Relaxed surfaces of Lu2Si2O7 (P43212)

Miller indices refer to the conventional cell with roughly a = 6.6 Å, c = 12.0 Å. A slab's termination, or an adsorbate's site, needn't be the most stable one. Unless it was free, the lattice is the bulk crystal's, which may come from another functional.

A (001) slab (8 Lu, 28 O and 8 Si atoms), relaxed in r2SCAN:
44
Lattice="6.5558 0 0 0 6.5558 0 0 0 27.4106" pbc="T T F"
O 0.312 6.494 7.492
Lu 2.318 6.365 8.064
O 4.373 0.442 8.49
Si 5.716 6.06 8.505
O 5.352 4.528 8.698
O 2.19 4.777 9.254
O 1.993 1.131 9.673
O 6.294 6.337 10.161
O 6.105 2.17 10.526
Si 0.694 1.062 10.633
Lu 4.053 1.165 10.651
O 3.63 3.193 10.825
Lu 5.688 4.209 10.784
Si 2.625 4.453 10.766
O 3.697 5.601 11.368
O 1.256 4.306 11.635
O 1.338 0.964 12.115
O 4.153 1.311 12.906
O 5.41 3.691 13.095
Lu 4.195 5.734 13.617
O 6.311 6.11 13.583
Si 0.992 0.586 13.683
Si 4.269 2.692 13.728
O 3.033 3.724 13.828
Lu 0.917 4.099 13.794
O 2.132 6.143 14.315
O 0.875 1.967 14.505
O 4.615 2.314 15.296
O 4.534 5.528 15.775
O 0.419 4.233 16.042
O 0.352 0.085 16.585
Si 5.903 5.381 16.644
Lu 2.41 5.625 16.626
Lu 0.775 2.113 16.76
Si 3.972 2.216 16.777
O 2.827 1.108 16.885
O 3.016 3.496 17.249
O 5.27 2.146 17.737
O 5.468 5.057 18.156
O 2.074 5.306 18.713
O 1.095 2.836 18.921
Si 2.438 3.774 18.906
Lu 5.596 3.469 19.347
O 3.589 3.34 19.919

A (101) slab (16 Lu, 56 O and 16 Si atoms), relaxed in r2SCAN:
88
Lattice="6.5558 0 0 0 13.6323 0 0 0 27.0626" pbc="T T F"
O 4.148 13.186 7.674
O 1.389 12.389 7.896
O 2.884 5.939 8.456
Si 2.809 12.842 8.525
O 1.972 8.902 8.699
Lu 5.981 12.634 8.66
O 3.539 2.626 8.806
O 5.97 9.364 8.919
Lu 3.881 9.506 8.987
Lu 5.484 2.857 9.215
O 1.061 3.072 9.209
O 5.404 5.002 9.271
O 2.296 0.467 9.504
O 3.498 11.607 9.473
Lu 1.146 5.377 9.576
Si 3.966 5.73 9.613
Si 2.316 2.102 9.673
Si 0.733 8.857 9.694
O 5.853 0.798 9.911
O 4.406 7.187 10.275
O 0.719 7.357 10.405
O 6.065 11.854 10.607
O 3.032 4.965 10.738
O 3.923 9.455 11.079
O 0.956 9.763 11.109
O 2.378 2.224 11.322
Si 5.625 0.981 11.507
O 5.454 2.683 11.492
Si 4.216 7.99 11.687
Si 0.592 11.258 11.656
Lu 4.038 11.492 11.668
O 0.465 4.987 11.777
O 1.947 12.106 11.946
O 4.353 0.115 12.053
Si 5.988 3.932 12.536
O 0.173 0.57 12.589
Lu 2.501 3.996 12.602
Lu 0.916 7.199 12.62
O 3.082 7.296 12.591
O 5.457 8.055 12.747
Lu 2.317 0.54 12.753
O 6.189 11.278 13.005
O 4.627 4.606 13.086
O 0.473 3.221 13.523
O 3.751 10.389 13.54
O 1.349 9.004 13.977
O 2.911 2.333 14.058
O 2.179 5.555 14.315
Lu 5.595 13.07 14.31
Lu 4.194 6.411 14.443
O 6.36 6.315 14.472
Lu 5.779 9.615 14.461
Si 2.71 9.678 14.527
O 3.451 13.04 14.474
O 1.075 13.495 15.009
O 5.225 1.504 15.117
O 3.743 8.623 15.286
Lu 0.761 2.119 15.394
Si 3.87 2.353 15.406
Si 0.938 5.62 15.376
O 2.176 10.928 15.571
Si 2.347 12.629 15.555
O 5.656 11.387 15.741
O 4.234 3.847 15.954
O 0.645 4.155 15.983
O 6.31 8.646 16.325
O 2.788 1.757 16.455
O 3.996 6.253 16.658
O 1.128 6.423 16.788
O 2.575 12.812 17.151
Si 4.011 4.753 17.369
Si 0.688 7.88 17.449
Si 5.593 11.508 17.389
Lu 4.424 8.234 17.486
O 0.22 2.004 17.589
O 5.574 13.144 17.559
O 2.126 8.608 17.792
Lu 2.207 10.753 17.848
O 4.339 10.538 17.854
Lu 0.603 4.105 18.075
O 2.693 4.246 18.143
O 0.261 10.984 18.256
Lu 2.703 0.976 18.403
O 5.25 4.709 18.363
Si 6.087 0.768 18.538
O 6.162 7.671 18.607
O 4.667 1.222 19.166
O 0.87 0.424 19.389

A (201) slab (32 Lu, 112 O and 32 Si atoms), relaxed in r2SCAN:
176
Lattice="6.5558 0 0 0 24.7877 0 0 0 29.4036" pbc="T T F"
O 2.085 8.345 7.859
O 5.995 7.97 7.993
Lu 3.967 7.577 8.217
O 3.32 5.424 8.424
O 0.26 17.911 8.545
Si 0.805 8.168 8.814
O 0.56 14.111 8.841
O 5.788 11.217 8.97
O 4.381 23.368 9.116
O 5.07 15.887 9.216
O 5.64 4.23 9.445
O 3.76 1.981 9.475
Si 5.629 17.417 9.526
Lu 1.311 4.754 9.645
O 1.595 22.689 9.556
O 1.287 2.424 9.716
Si 4.254 5.043 9.704
Si 5.782 14.48 9.667
O 4.245 18.312 9.719
Lu 5.74 2.053 9.816
O 1.045 6.867 9.864
Lu 1.92 17.764 9.864
O 3.924 8.908 9.994
O 0.766 9.36 9.987
Si 0.395 10.965 10.039
Si 3.033 23.271 10.019
O 1.849 11.78 10.065
O 4.445 13.522 10.117
O 4.739 6.552 10.192
Lu 4.058 11.106 10.19
Lu 6.159 22.882 10.259
Si 2.544 1.608 10.436
Lu 2.065 13.913 10.42
O 2.577 24.762 10.631
O 3.17 4.493 10.77
O 6.538 17.324 10.903
O 6.063 0.285 10.987
Si 4.219 7.809 11.134
O 0.026 14.581 11.128
O 2.043 19.464 11.106
O 6.213 20.438 11.149
Lu 4.13 20.025 11.155
O 3.69 22.248 11.214
O 6.097 11.348 11.45
O 2.57 16.309 11.452
O 0.608 4.855 11.789
O 2.537 2.108 12.012
O 5.669 2.515 12.062
Lu 0.886 7.251 12.106
O 3.044 7.264 12.072
Si 0.811 19.831 12.13
O 5.389 8.152 12.2
O 3.666 10.509 12.268
O 6.234 22.907 12.365
Si 5.823 0.853 12.494
O 2.96 13.413 12.517
Lu 5.224 13.454 12.483
Si 6.119 4.005 12.791
O 4.838 15.6 12.834
Lu 0.439 16.237 12.771
Si 3.54 16.541 12.803
Lu 2.633 4.15 12.883
O 1.2 9.248 12.904
O 4.17 18.097 12.959
O 4.749 4.799 13.11
O 0.631 18.552 13.133
O 4.53 0.176 13.223
O 4.158 20.525 13.218
O 1.235 21.004 13.218
Si 2.514 10.099 13.349
Lu 5.736 10.102 13.318
O 0.592 13.996 13.388
Lu 4.189 22.655 13.367
Si 0.786 22.551 13.477
O 2.146 23.422 13.537
O 0.365 0.745 13.654
Si 1.902 13.132 13.733
Lu 2.516 0.804 13.802
O 0.603 3.61 13.949
O 1.774 11.481 13.882
O 2.489 16.315 14.008
O 6.399 6.723 14.134
Lu 4.234 7.025 14.099
O 5.518 12.048 14.147
O 2.251 6.092 14.21
Si 4.26 19.249 14.195
O 3.385 9.16 14.379
O 3.117 2.845 14.6
O 6.395 22.786 14.803
O 0.107 16.47 15.025
Si 0.982 6.382 15.209
O 5.529 19.538 15.194
O 2.24 13.582 15.257
Lu 0.956 18.606 15.304
O 3.121 18.908 15.269
O 5.767 9.316 15.396
O 5.051 14.15 15.522
O 3.881 22.021 15.455
Lu 5.794 0.039 15.602
O 3.642 0.098 15.749
Si 5.179 12.498 15.671
O 5.424 2.209 15.866
Si 4.064 3.079 15.926
Lu 0.912 2.975 16.036
O 3.87 11.635 16.016
Lu 2.458 15.528 16.086
Si 5.792 15.531 16.055
O 1.253 0.667 16.181
O 4.513 4.627 16.186
O 0.88 5.106 16.186
O 3.909 7.078 16.27
O 1.471 20.831 16.294
O 0.892 7.533 16.445
O 4.478 16.383 16.499
Lu 5.911 21.481 16.52
Si 0.262 9.089 16.6
Lu 3.716 9.394 16.633
O 1.56 10.031 16.57
Si 2.841 21.625 16.613
Lu 1.946 12.176 16.92
O 6.238 12.217 16.887
Si 2.545 24.778 16.91
O 2.956 2.723 17.039
O 0.388 15.121 17.136
O 2.111 17.478 17.204
Si 4.089 5.799 17.274
Lu 4.164 18.38 17.297
O 6.322 18.367 17.332
O 2.391 23.116 17.342
O 5.815 23.522 17.392
O 3.885 20.775 17.615
O 5.847 9.322 17.952
O 2.819 14.283 17.954
O 0.412 3.382 18.19
Lu 0.852 5.605 18.249
O 2.935 5.193 18.255
O 5.321 6.167 18.298
O 3.304 11.049 18.276
Si 0.941 17.822 18.269
O 2.785 0.557 18.416
O 3.26 8.306 18.501
O 6.448 21.138 18.633
O 5.855 0.868 18.772
Lu 5.343 11.718 18.984
Si 5.821 24.022 18.968
Lu 2.881 2.749 19.145
Lu 0.781 14.525 19.214
O 1.461 19.078 19.212
O 1.167 12.108 19.287
O 5.127 13.85 19.338
Si 6.311 2.359 19.385
Si 3.673 14.666 19.364
O 4.044 16.27 19.417
O 0.646 16.722 19.409
Lu 5.198 7.866 19.54
O 4.323 18.763 19.54
Lu 2.462 23.578 19.587
O 0.967 7.319 19.684
Si 2.504 11.151 19.737
Si 0.977 20.588 19.7
O 4.565 23.206 19.687
O 4.873 2.942 19.848
Lu 4.589 20.877 19.759
Si 2.352 8.214 19.877
O 0.483 23.649 19.929
O 2.362 21.4 19.959
O 1.792 9.744 20.188
O 1.103 2.263 20.288
O 2.51 14.413 20.434
O 3.838 11.519 20.563
Si 4.083 17.463 20.59
O 3.538 7.72 20.859
O 0.042 20.207 20.98
Lu 0.689 18.054 21.186
O 2.718 17.661 21.41
O 5.362 17.285 21.545
